Relaxed structures from a DFT study of these cases:
- an O vacancy with added 2 F near the interface of amorphous Al2O3 on amorphous InGaZn4O7
- an O vacancy near the interface of amorphous Al2O3 on amorphous InGaZn4O7

They can include metastable forms and reference structures, such as a clean host or a free molecule. Learned potentials proposed many of the starting structures, and made any amorphous part.

A periodic cell (Al52F2Ga11In11O154Zn44, charge +1, net moment 1 μB), relaxed in r2SCAN:
274
Lattice="11 0 0 0 11 0 0 0 25.5228" pbc="T T T"
Al 3.615 1.334 0.03
Zn 3.554 4.4 0.046
Zn 0.551 1.335 0.196
O 5.554 3.961 0.152
Al 10.633 4.588 0.334
O 8.51 7.629 0.296
Zn 2.225 6.944 0.355
Zn 5.038 8.608 0.371
Ga 6.652 0.474 0.512
In 7.336 5.695 0.525
Zn 10.501 7.897 0.454
O 6.992 9.695 0.604
O 3.165 8.813 0.794
Zn 8.615 2.335 1.379
O 2.94 5.585 1.442
O 5.963 7.146 1.416
O 3.972 1.853 1.687
O 10.414 1.582 1.826
O 7.749 4.056 1.996
O 6.892 1.393 2.104
O 10.758 4.516 2.147
O 0.796 7.584 2.112
In 7.691 8.432 2.167
In 5.679 3.171 2.283
Zn 4.409 6.486 2.397
Zn 1.321 5.708 2.616
Zn 2.309 8.872 2.641
Zn 10.735 10.909 2.782
O 9.532 9.408 2.915
Ga 3.06 0.931 3.036
O 1.673 10.679 3.017
Zn 0.333 2.752 3.176
O 4.793 4.802 3.299
O 8.421 6.837 3.309
In 9.005 4.762 3.586
Zn 10.481 7.741 3.606
O 3.763 7.894 3.605
O 6.955 9.654 3.686
Zn 6.349 0.593 3.812
O 2.166 2.425 3.762
O 4.422 10.938 3.773
O 5.452 2.413 4.412
Zn 5.218 8.977 4.417
O 1.965 5.458 4.46
Ga 8.698 10.033 4.594
O 10.229 3.313 4.726
In 3.383 3.824 4.701
O 10.323 0.171 4.799
Zn 5.681 5.721 4.779
O 0.98 8.408 4.839
O 7.469 4.866 5.023
O 10.091 6.226 5.026
Zn 2.627 7.289 5.104
Ga 8.11 6.888 5.329
Zn 1.088 10.367 5.257
O 7.74 0.466 5.391
O 6.269 7.398 5.42
Zn 4.416 0.676 5.616
O 8.963 8.577 5.701
In 0.397 4.813 5.797
Zn 9.491 1.587 5.926
O 2.569 0.374 6.103
In 6.512 3.266 6.127
O 4.673 4.618 6.095
O 5.052 9.803 6.203
In 10.802 8.009 6.603
O 1.888 3.607 6.664
O 3.35 7.734 6.844
Zn 6.665 10.803 6.9
Zn 1.585 1.668 7.034
O 5.506 1.496 7.074
F 8.299 6.324 7.143
O 8.266 2.517 7.151
Zn 5.473 8.145 7.194
O 0.92 9.633 7.325
Zn 3.005 9.681 7.291
O 0.623 6.207 7.467
O 10.755 1.543 7.566
Zn 4.718 5.111 7.965
O 6.314 4.049 8.202
Zn 2.392 6.859 8.255
F 9.718 7.954 8.406
O 6.708 9.595 8.401
Ga 2.024 3.875 8.532
O 5.65 6.747 8.522
Zn 4.28 1.252 8.558
Zn 9.793 2.957 8.558
Zn 0.14 10.853 8.596
Zn 7.037 2.333 8.74
Zn 7.336 5.662 8.803
O 2.617 2.16 8.89
O 3.899 10.37 8.9
Zn 10.386 5.815 9.017
O 3.171 5.16 9.13
O 8.868 4.612 9.329
O 0.446 3.995 9.436
In 8.238 8.868 9.578
O 9.626 10.382 9.74
O 5.756 1.419 9.937
O 2.475 7.758 9.903
O 8.597 2.146 10.051
Zn 5.674 10.326 10.064
O 1.232 0.032 10.237
O 7.603 7.088 10.393
Zn 5.552 7.296 10.378
O 10.669 6.856 10.586
In 2.897 9.678 10.654
Ga 8.669 0.541 10.91
In 2.167 1.767 10.993
Ga 8.421 3.732 11.096
Zn 3.547 5.122 11.234
Ga 1.289 7.288 11.203
O 4.846 8.897 11.221
O 7.35 10.285 11.202
O 6.606 3.958 11.322
Ga 5.449 2.502 11.391
Zn 0.43 4.508 11.402
Zn 10.887 10.089 11.436
O 3.752 3.212 11.515
O 3.543 0.368 11.782
Zn 9.053 6.907 11.755
O 9.596 4.864 11.919
O 4.997 6.196 11.934
O 1.849 5.752 12.131
O 1.288 8.904 12.073
O 0.762 2.74 12.19
O 9.849 0.478 12.281
O 9.44 8.685 12.583
O 8.423 2.58 12.839
Zn 6.5 5.33 12.783
Zn 4.762 7.895 12.972
Zn 7.797 9.603 13.027
O 5.676 1.616 13.099
Ga 10.207 2.089 13.196
Al 4.159 0.541 13.397
O 8.025 6.277 13.6
Zn 0.029 8.595 13.675
Zn 9.674 5.319 13.846
O 3.05 7.543 13.882
Ga 7.127 2.42 14.115
Zn 4.341 3.27 14.066
Al 2.065 6.066 14.053
O 6.377 8.357 14.078
Zn 1.63 2.676 14.153
O 0.251 6.675 14.221
O 3.247 1.658 14.298
O 6.202 4.08 14.324
O 2.747 4.407 14.266
O 4.251 9.988 14.306
O 0.248 1.286 14.445
O 10.45 3.715 14.418
O 7.227 10.667 14.577
O 1.247 9.632 14.832
Al 2.873 8.938 14.935
Al 7.578 7.338 14.974
Al 5.807 9.778 15.239
Al 0.379 0.006 15.556
O 7.802 1.9 15.768
O 9.064 7.832 15.828
O 9.72 10.427 15.941
Al 8.14 0.193 15.97
O 4.35 5.689 16.008
O 1.846 6.023 15.994
Al 10.754 3.756 16.127
Al 5.904 4.781 16.055
Al 0.205 6.719 16.055
O 4.604 3.247 16.156
Al 2.98 4.417 16.159
O 6.815 6.382 16.211
O 1.489 3.251 16.266
O 5.335 0.16 16.538
O 10.12 5.417 16.584
O 3.197 8.438 16.585
O 6.394 8.905 16.678
O 7.398 4.158 16.983
Al 9.739 8.973 16.966
O 0.901 0.515 17.079
Al 4.834 1.778 17.099
O 0.34 8.202 17.064
O 9.843 2.854 17.262
Al 3.496 6.493 17.394
Al 1.606 1.986 17.537
Al 7.948 2.528 17.537
Al 8.56 5.364 17.54
O 7.738 0.026 17.718
Al 6.416 7.456 17.78
Al 1.931 8.668 17.821
O 3.28 1.526 17.93
O 3.065 4.723 17.934
Al 6.083 10.246 17.965
O 6.156 2.327 18.206
O 5.013 6.56 18.423
O 7.775 6.594 18.555
O 2.407 7.201 18.616
O 9.471 9.431 18.668
O 1.083 2.925 18.936
O 2.216 10.035 18.855
O 8.764 1.901 19.117
Al 10.184 3.062 19.116
O 9.172 4.575 19.098
O 5.973 8.819 19.059
Al 8.93 0.138 19.248
O 5.08 0.122 19.321
Al 3.32 0.349 19.258
Al 2.492 4.176 19.481
Al 5.722 3.085 19.721
O 3.917 3.083 20.091
O 6.435 4.683 20.051
O 1.115 5.283 20.067
Al 8.169 5.619 20.142
Al 5.174 5.926 20.062
Al 9.985 8.508 20.071
O 0.71 8.404 20.16
O 10.668 0.239 20.274
Al 1.998 6.957 20.323
Al 1.178 10.134 20.429
O 9.308 7 20.466
Al 5.016 8.644 20.545
O 3.553 5.569 20.627
O 7.748 10.787 20.569
O 2.441 0.421 20.809
Al 6.095 0.328 20.854
O 10.509 3.011 20.96
O 3.288 8.335 20.971
O 5.875 2.048 21.149
O 5.84 7.161 21.17
Al 0.554 4.346 21.421
Al 10.732 1.409 21.685
O 9.506 9.174 21.67
O 5.288 9.969 21.662
Al 4.208 2.599 21.828
O 2.168 3.744 22.046
O 8.367 5.524 22.009
O 1.808 6.63 22.134
Al 9.013 7.275 22.194
Al 8.379 10.451 22.253
O 0.939 10.055 22.381
O 9.231 1.084 22.55
Al 3.26 5.329 22.493
Al 2.334 0.305 22.603
Al 2.946 8.065 22.741
O 3.943 1.135 22.8
O 4.67 4.055 22.782
O 6.824 0.299 23.008
O 1.051 1.607 22.963
O 10.779 4.793 22.97
Al 5.941 7.223 23.044
O 7.624 7.892 23.043
O 4.183 6.825 23.144
Al 8.949 4.549 23.313
O 10.411 7.473 23.293
O 7.534 3.349 23.368
Al 10.595 9.29 23.386
Al 5.06 10.548 23.391
Al 7.886 1.635 23.547
O 3.249 9.828 23.5
Al 0.8 6.345 23.656
Al 1.633 3.264 23.784
Al 6.006 4.173 23.918
O 8.934 9.893 23.937
O 2.267 5.088 24.089
O 6.477 5.842 24.103
O 5.744 8.842 24.109
O 1.913 7.855 24.223
Al 7.687 8.821 24.602
O 3.023 2.743 24.772
Al 2.098 9.554 25.016
O 5.05 0.391 25.096
O 0.388 3.172 25.131
O 9.028 4.726 25.098
O 0.274 9.52 25.107
O 8.01 1.462 25.273
O 0.319 6.141 25.43
O 2.164 0.312 25.496

A periodic cell (Al52F2Ga11In11O154Zn44, charge +2), relaxed in r2SCAN:
274
Lattice="11 0 0 0 11 0 0 0 25.5228" pbc="T T T"
O 2.163 0.296 0.03
Al 3.602 1.329 0.049
Zn 3.55 4.365 0.043
Zn 0.535 1.306 0.183
O 5.492 3.877 0.169
O 8.55 7.752 0.179
Al 10.658 4.569 0.329
Zn 2.28 6.914 0.305
Zn 10.508 7.893 0.418
Zn 5.061 8.623 0.365
Ga 6.625 0.482 0.488
O 6.983 9.714 0.589
In 7.521 5.811 0.655
O 3.178 8.805 0.782
Zn 8.618 2.257 1.388
O 2.962 5.577 1.438
O 5.959 7.202 1.434
O 3.953 1.837 1.711
O 10.417 1.514 1.843
O 7.734 3.914 2.009
O 6.865 1.33 2.108
O 10.818 4.452 2.131
O 0.834 7.596 2.103
In 7.729 8.447 2.118
In 5.681 3.147 2.26
Zn 4.44 6.469 2.369
Zn 1.324 5.701 2.557
O 8.53 6.553 2.561
Zn 2.353 8.856 2.605
Zn 10.717 10.863 2.815
O 9.534 9.329 3.006
Ga 3.05 0.914 3.051
O 1.673 10.639 3.086
Zn 0.327 2.744 3.157
O 4.79 4.783 3.316
In 8.965 4.739 3.521
Zn 10.531 7.685 3.567
O 3.779 7.865 3.628
O 6.967 9.579 3.706
Zn 6.368 0.55 3.808
O 2.15 2.401 3.793
O 4.427 10.923 3.788
O 5.48 2.378 4.44
O 1.907 5.48 4.446
Zn 5.213 8.966 4.415
O 10.197 3.325 4.713
In 3.331 3.853 4.692
Ga 8.678 9.958 4.654
O 10.301 0.121 4.84
Zn 5.654 5.742 4.769
O 9.917 6.259 4.901
O 0.948 8.386 4.887
O 7.478 4.949 5.056
Zn 2.608 7.293 5.1
Zn 1.127 10.372 5.21
O 7.724 0.415 5.411
O 6.31 7.365 5.505
Zn 4.435 0.712 5.605
Ga 8.108 6.783 5.603
In 0.319 4.856 5.742
O 8.899 8.531 5.828
Zn 9.461 1.566 5.924
O 2.584 0.393 6.097
In 6.491 3.28 6.126
O 4.651 4.615 6.087
O 5.035 9.794 6.204
O 1.826 3.636 6.634
In 10.8 8.107 6.658
O 3.338 7.744 6.852
Zn 6.642 10.787 6.917
Zn 1.544 1.688 6.966
O 5.502 1.487 7.105
O 8.246 2.533 7.132
Zn 5.427 8.155 7.23
F 8.44 6.213 7.337
Zn 2.99 9.706 7.291
O 0.552 6.232 7.402
O 0.936 9.69 7.358
O 10.729 1.553 7.553
Zn 4.674 5.1 7.959
O 6.276 4.04 8.212
Zn 2.351 6.846 8.231
O 6.659 9.562 8.411
Ga 1.971 3.869 8.502
O 5.627 6.731 8.534
F 9.775 7.976 8.51
Zn 4.236 1.264 8.564
Zn 9.75 2.956 8.556
Zn 0.115 10.904 8.612
Zn 6.997 2.308 8.724
O 2.568 2.159 8.877
Zn 7.259 5.607 8.928
O 3.877 10.375 8.91
Zn 10.317 5.804 8.959
O 3.117 5.159 9.109
O 0.385 4.001 9.388
O 8.819 4.589 9.401
In 8.204 8.867 9.593
O 9.592 10.387 9.736
O 5.719 1.407 9.946
O 2.424 7.777 9.865
O 8.549 2.123 10.043
Zn 5.637 10.333 10.08
O 1.191 0.04 10.26
O 7.576 7.083 10.412
Zn 5.504 7.304 10.38
O 10.691 6.681 10.625
In 2.857 9.684 10.653
Ga 8.637 0.534 10.917
In 2.13 1.784 10.992
Ga 8.378 3.687 11.125
Zn 3.528 5.11 11.239
Ga 1.286 7.269 11.189
O 4.806 8.899 11.224
O 7.322 10.268 11.203
O 6.565 3.952 11.332
Ga 5.412 2.493 11.396
Zn 0.359 4.563 11.361
Zn 10.851 10.075 11.436
O 3.719 3.206 11.494
O 3.5 0.369 11.789
Zn 9.037 6.87 11.757
O 4.979 6.199 11.933
O 9.527 4.831 11.974
O 1.853 5.751 12.135
O 1.253 8.885 12.055
O 0.718 2.779 12.165
O 9.825 0.466 12.283
O 9.436 8.675 12.539
O 8.391 2.536 12.829
Zn 6.482 5.33 12.791
Zn 4.751 7.899 12.98
Zn 7.788 9.591 13.029
O 5.638 1.616 13.109
Ga 10.193 2.092 13.182
Al 4.122 0.537 13.403
O 8.006 6.29 13.609
Zn 0.016 8.578 13.672
Zn 9.638 5.311 13.885
O 3.04 7.541 13.883
Al 2.055 6.061 14.039
Ga 7.106 2.4 14.121
Zn 1.614 2.701 14.13
Zn 4.34 3.255 14.093
O 6.368 8.374 14.069
O 0.234 6.666 14.216
O 3.217 1.661 14.305
O 6.199 4.074 14.329
O 2.748 4.404 14.26
O 4.237 9.989 14.315
O 0.263 1.28 14.409
O 10.421 3.697 14.425
O 7.225 10.68 14.568
O 1.241 9.626 14.822
Al 2.867 8.93 14.945
Al 7.555 7.354 14.984
Al 5.802 9.797 15.244
Al 0.378 0.006 15.534
O 7.806 1.906 15.766
O 9.053 7.837 15.815
O 9.722 10.428 15.923
Al 8.141 0.198 15.966
O 4.339 5.677 16.018
O 1.835 6.01 15.981
Al 10.75 3.755 16.131
Al 5.908 4.779 16.062
Al 0.203 6.717 16.051
O 4.597 3.246 16.159
Al 2.956 4.421 16.157
O 6.765 6.398 16.198
O 1.481 3.253 16.259
O 5.337 0.166 16.536
O 10.117 5.418 16.576
O 3.187 8.417 16.591
O 6.405 8.914 16.672
O 7.411 4.173 16.977
Al 9.732 8.976 16.958
O 0.884 0.539 17.061
Al 4.836 1.778 17.11
O 0.334 8.199 17.054
O 9.844 2.859 17.269
Al 3.501 6.502 17.405
Al 1.61 2 17.543
Al 7.95 2.533 17.538
Al 8.584 5.354 17.567
O 7.743 0.037 17.71
Al 6.412 7.461 17.783
Al 1.916 8.655 17.834
O 3.278 1.528 17.927
O 3.051 4.724 17.935
Al 6.091 10.254 17.971
O 6.161 2.347 18.196
O 5.017 6.547 18.426
O 7.784 6.601 18.539
O 2.408 7.193 18.622
O 9.47 9.436 18.655
O 2.203 10.053 18.822
O 1.088 2.936 18.937
O 8.76 1.912 19.118
Al 10.188 3.065 19.13
O 9.178 4.58 19.112
O 5.957 8.817 19.052
Al 8.935 0.147 19.245
O 5.092 0.144 19.312
Al 3.329 0.347 19.254
Al 2.505 4.183 19.512
Al 5.741 3.093 19.723
O 6.448 4.692 20.046
O 3.937 3.092 20.1
O 1.115 5.293 20.066
Al 5.177 5.925 20.076
O 0.713 8.412 20.126
Al 9.983 8.504 20.055
Al 8.165 5.622 20.158
O 10.662 0.259 20.255
Al 1.997 6.959 20.331
Al 1.164 10.146 20.418
O 9.31 6.997 20.462
O 7.742 10.787 20.547
O 3.554 5.563 20.63
Al 5.022 8.637 20.556
O 2.438 0.417 20.787
Al 6.099 0.339 20.868
O 10.518 3.027 20.958
O 3.288 8.33 20.966
O 5.906 2.066 21.149
O 5.839 7.155 21.179
Al 0.548 4.369 21.429
O 9.512 9.184 21.643
O 5.272 9.978 21.648
Al 10.729 1.423 21.677
Al 4.257 2.619 21.847
O 2.163 3.761 22.046
O 8.353 5.545 22.025
O 1.81 6.632 22.137
Al 9.01 7.294 22.19
Al 8.388 10.473 22.224
O 0.937 10.061 22.352
O 9.214 1.118 22.517
Al 3.267 5.328 22.509
Al 2.339 0.31 22.578
Al 2.95 8.069 22.741
O 3.951 1.139 22.77
O 4.694 4.075 22.814
O 1.054 1.601 22.945
O 6.815 0.313 22.98
O 10.768 4.813 22.973
O 7.613 7.931 23.006
Al 5.953 7.216 23.079
O 4.188 6.828 23.154
Al 8.932 4.577 23.341
O 10.413 7.489 23.284
O 7.531 3.374 23.399
Al 10.597 9.308 23.37
Al 5.05 10.556 23.379
Al 7.877 1.653 23.534
O 3.236 9.842 23.493
Al 0.791 6.35 23.654
Al 1.625 3.248 23.774
O 8.944 9.941 23.895
Al 6.018 4.209 24
O 2.267 5.085 24.098
O 5.737 8.865 24.092
O 6.504 5.876 24.213
O 1.911 7.862 24.218
Al 7.687 8.879 24.555
O 2.995 2.714 24.767
Al 2.099 9.557 25.017
O 5.028 0.398 25.081
O 0.369 3.14 25.108
O 9.051 4.741 25.122
O 0.277 9.541 25.088
O 8 1.449 25.259
O 0.337 6.136 25.437

A periodic cell (Al52F2Ga11In11O154Zn44, charge +2), relaxed in r2SCAN:
274
Lattice="11 0 0 0 11 0 0 0 25.5228" pbc="T T T"
O 2.168 0.307 -0.002
Al 3.617 1.33 0.038
Zn 3.561 4.39 0.05
Zn 0.553 1.335 0.19
O 5.559 3.96 0.155
Al 10.637 4.591 0.335
Zn 2.262 6.917 0.315
O 8.517 7.633 0.303
Zn 5.045 8.612 0.372
Ga 6.656 0.476 0.508
In 7.341 5.701 0.521
Zn 10.514 7.896 0.451
O 6.995 9.697 0.609
O 3.168 8.801 0.792
Zn 8.619 2.341 1.374
O 2.949 5.583 1.446
O 5.971 7.15 1.426
O 3.975 1.851 1.696
O 10.418 1.586 1.828
O 7.752 4.062 2.001
O 6.895 1.395 2.103
O 0.786 7.591 2.123
O 10.758 4.523 2.151
In 7.697 8.438 2.168
In 5.685 3.174 2.276
Zn 4.416 6.484 2.399
Zn 1.322 5.722 2.606
Zn 2.309 8.864 2.626
Zn 10.737 10.915 2.777
O 9.534 9.417 2.932
Ga 3.056 0.932 3.038
O 1.675 10.672 3.04
Zn 0.331 2.763 3.173
O 4.798 4.797 3.308
O 8.423 6.854 3.329
In 9.002 4.773 3.587
Zn 10.482 7.742 3.61
O 3.766 7.895 3.609
O 6.956 9.663 3.695
Zn 6.356 0.595 3.808
O 2.163 2.423 3.772
O 4.424 10.942 3.785
O 5.472 2.398 4.417
Zn 5.221 8.973 4.413
O 1.961 5.47 4.46
Ga 8.706 10.035 4.602
O 10.225 3.32 4.729
In 3.371 3.837 4.695
O 10.328 0.181 4.806
Zn 5.679 5.726 4.784
O 0.979 8.41 4.853
O 7.47 4.883 5.035
O 10.086 6.241 5.048
Zn 2.627 7.299 5.105
Zn 1.1 10.371 5.236
Ga 8.109 6.898 5.342
O 7.748 0.476 5.391
O 6.261 7.405 5.434
Zn 4.422 0.686 5.619
O 8.95 8.593 5.732
In 0.396 4.819 5.796
Zn 9.492 1.592 5.923
O 2.576 0.371 6.109
In 6.516 3.271 6.122
O 4.673 4.609 6.094
O 5.064 9.809 6.199
In 10.797 8.011 6.608
O 1.885 3.608 6.663
O 3.357 7.753 6.853
Zn 6.675 10.804 6.893
Zn 1.578 1.67 7.018
O 5.51 1.492 7.082
O 8.269 2.517 7.148
F 8.294 6.347 7.165
Zn 5.458 8.159 7.205
O 0.915 9.637 7.335
Zn 2.971 9.689 7.306
O 0.632 6.21 7.471
O 10.752 1.545 7.562
Zn 4.716 5.101 7.964
O 6.315 4.046 8.199
Zn 2.397 6.855 8.254
F 9.747 7.946 8.437
O 6.687 9.586 8.394
Ga 2.02 3.869 8.531
O 5.644 6.746 8.516
Zn 4.272 1.253 8.56
Zn 9.79 2.961 8.557
Zn 0.129 10.86 8.595
Zn 7.028 2.325 8.733
Zn 7.331 5.656 8.806
O 2.606 2.15 8.892
O 3.892 10.367 8.906
Zn 10.385 5.813 9.005
O 3.171 5.154 9.128
O 8.865 4.613 9.336
O 0.439 3.99 9.43
In 8.23 8.861 9.561
O 9.614 10.378 9.732
O 5.75 1.412 9.938
O 2.475 7.756 9.903
O 8.587 2.142 10.041
Zn 5.667 10.326 10.067
O 1.215 0.023 10.246
O 7.599 7.086 10.39
Zn 5.542 7.292 10.372
O 10.68 6.805 10.61
In 2.888 9.674 10.661
Ga 8.66 0.539 10.901
In 2.155 1.767 10.995
Ga 8.409 3.72 11.095
Zn 3.549 5.114 11.235
Ga 1.296 7.277 11.206
O 4.846 8.896 11.218
O 7.345 10.277 11.192
O 6.596 3.954 11.322
Ga 5.44 2.497 11.392
Zn 0.415 4.519 11.394
Zn 10.869 10.071 11.435
O 3.744 3.205 11.511
O 3.53 0.362 11.786
Zn 9.048 6.895 11.752
O 9.577 4.848 11.931
O 4.998 6.199 11.929
O 1.856 5.745 12.134
O 1.28 8.898 12.071
O 0.752 2.746 12.186
O 9.843 0.472 12.27
O 9.45 8.693 12.559
O 8.414 2.559 12.828
Zn 6.501 5.326 12.782
Zn 4.768 7.895 12.974
Zn 7.795 9.603 13.021
O 5.663 1.615 13.102
Ga 10.202 2.086 13.188
Al 4.15 0.535 13.4
O 8.029 6.288 13.59
Zn 0.028 8.585 13.681
Zn 9.665 5.309 13.854
O 3.054 7.537 13.88
Al 2.064 6.06 14.047
Ga 7.125 2.408 14.115
Zn 1.626 2.679 14.145
Zn 4.345 3.26 14.074
O 6.386 8.368 14.066
O 0.246 6.668 14.214
O 3.238 1.654 14.302
O 6.206 4.076 14.321
O 2.749 4.4 14.262
O 4.252 9.982 14.308
O 0.256 1.275 14.428
O 10.436 3.701 14.419
O 7.232 10.678 14.568
O 1.252 9.626 14.832
Al 2.878 8.93 14.94
Al 7.576 7.344 14.973
Al 5.814 9.787 15.238
Al 0.379 -0.001 15.548
O 7.808 1.903 15.766
O 9.071 7.824 15.817
O 9.721 10.42 15.933
Al 8.144 0.195 15.969
O 4.344 5.676 16.012
O 1.842 6.017 15.985
Al 10.751 3.75 16.129
Al 5.913 4.778 16.054
Al 0.202 6.717 16.051
O 4.603 3.243 16.151
Al 2.966 4.414 16.154
O 6.783 6.391 16.189
O 1.485 3.247 16.261
O 5.34 0.16 16.534
O 10.125 5.411 16.58
O 3.196 8.421 16.588
O 6.416 8.91 16.67
O 7.409 4.165 16.979
Al 9.735 8.969 16.965
O 0.886 0.527 17.074
Al 4.836 1.775 17.101
O 0.338 8.199 17.059
O 9.843 2.853 17.269
Al 3.495 6.5 17.394
Al 1.609 1.991 17.543
Al 7.948 2.526 17.539
Al 8.584 5.348 17.558
O 7.742 0.038 17.716
Al 6.417 7.455 17.772
Al 1.924 8.66 17.826
O 3.279 1.521 17.924
O 3.056 4.723 17.928
Al 6.091 10.248 17.965
O 6.157 2.336 18.2
O 5.015 6.551 18.415
O 7.781 6.591 18.536
O 2.405 7.195 18.618
O 9.469 9.434 18.663
O 2.208 10.044 18.838
O 1.087 2.929 18.938
O 5.964 8.815 19.047
O 8.761 1.906 19.123
Al 10.187 3.058 19.128
O 9.182 4.576 19.111
O 5.086 0.126 19.317
Al 8.932 0.143 19.252
Al 3.325 0.347 19.257
Al 2.499 4.181 19.492
Al 5.729 3.088 19.722
O 6.44 4.687 20.049
O 3.922 3.085 20.087
O 1.115 5.283 20.068
Al 8.166 5.621 20.147
Al 5.176 5.927 20.062
O 0.709 8.406 20.148
Al 9.981 8.513 20.069
O 10.667 0.243 20.27
Al 1.993 6.957 20.325
Al 1.175 10.137 20.427
O 9.294 7.008 20.462
Al 5.016 8.646 20.543
O 3.554 5.567 20.623
O 7.748 10.784 20.567
O 2.443 0.417 20.803
Al 6.098 0.33 20.86
O 10.516 3.009 20.965
O 3.285 8.338 20.964
O 5.88 2.051 21.148
O 5.841 7.163 21.166
Al 0.556 4.347 21.425
Al 10.735 1.406 21.69
O 9.51 9.176 21.67
O 5.286 9.969 21.66
Al 4.214 2.602 21.828
O 2.172 3.747 22.048
O 8.371 5.526 22.011
O 1.809 6.63 22.133
Al 9.012 7.278 22.194
Al 8.379 10.451 22.254
O 0.94 10.057 22.374
O 9.232 1.083 22.549
Al 3.264 5.332 22.494
Al 2.338 0.305 22.598
Al 2.945 8.071 22.736
O 3.947 1.136 22.795
O 4.673 4.058 22.782
O 6.823 0.302 23.004
O 1.057 1.605 22.967
O 10.783 4.795 22.973
Al 5.941 7.227 23.045
O 7.625 7.894 23.045
O 4.183 6.832 23.14
Al 8.953 4.551 23.315
O 10.41 7.475 23.294
O 7.538 3.352 23.369
Al 10.596 9.293 23.385
Al 5.061 10.55 23.391
Al 7.888 1.637 23.545
O 3.248 9.833 23.501
Al 0.797 6.347 23.653
Al 1.639 3.263 23.787
Al 6.009 4.175 23.918
O 8.935 9.896 23.938
O 2.276 5.091 24.094
O 6.474 5.846 24.106
O 5.747 8.846 24.111
O 1.911 7.86 24.217
Al 7.69 8.823 24.604
O 3.026 2.737 24.776
Al 2.1 9.554 25.019
O 5.052 0.393 25.097
O 0.393 3.174 25.134
O 9.032 4.73 25.1
O 0.276 9.525 25.105
O 8.013 1.465 25.271
O 0.33 6.143 25.433
